Relaxed crystal structures

YNiAs (P-6m2), relaxed in r2SCAN:
{"group": "P-6m2", "cell": {"a": 4.008, "c": 3.933}, "sites": [["Y", "1a", 0, 0, 0], ["Ni", "1d", "1/3", "2/3", 0.5], ["As", "1f", "2/3", "1/3", 0.5]]}

CaNiN (P42/mmc), relaxed in r2SCAN:
{"group": "P4_2/mmc", "cell": {"a": 3.526, "c": 7.035}, "sites": [["Ca", "2e", 0, 0, 0.25], ["Ni", "2b", 0.5, 0.5, 0], ["N", "2c", 0, 0.5, 0]]}

NiRhIr (Imm2), relaxed in r2SCAN:
{"group": "Imm2", "cell": {"a": 2.685, "b": 3.67, "c": 7.835}, "sites": [["Ni", "2a", 0, 0, 0], ["Rh", "2a", 0, 0, 0.3319], ["Ir", "2a", 0, 0, 0.6612]]}

NiRuIr (Imm2), relaxed in r2SCAN:
{"group": "Imm2", "cell": {"a": 2.683, "b": 3.661, "c": 7.805}, "sites": [["Ni", "2a", 0, 0, 0], ["Ru", "2a", 0, 0, 0.3351], ["Ir", "2a", 0, 0, 0.6667]]}

NiRhIr (Imm2), relaxed in PBEsol:
{"group": "Imm2", "cell": {"a": 2.67, "b": 3.661, "c": 7.801}, "sites": [["Ni", "2a", 0, 0, 0], ["Rh", "2a", 0, 0, 0.3321], ["Ir", "2a", 0, 0, 0.6621]]}

BaNiN (P42/mmc), relaxed in r2SCAN:
{"group": "P4_2/mmc", "cell": {"a": 3.613, "c": 8.526}, "sites": [["Ba", "2e", 0, 0, 0.25], ["Ni", "2b", 0.5, 0.5, 0], ["N", "2c", 0, 0.5, 0]]}

NiSeS (Pmn21), relaxed in r2SCAN:
{"group": "Pmn2_1", "cell": {"a": 3.656, "b": 5.856, "c": 4.804}, "sites": [["Ni", "2a", 0, 0.7654, 0], ["S", "2a", 0, 0.1349, 0.1972], ["Se", "2a", 0, 0.3614, 0.8201]]}
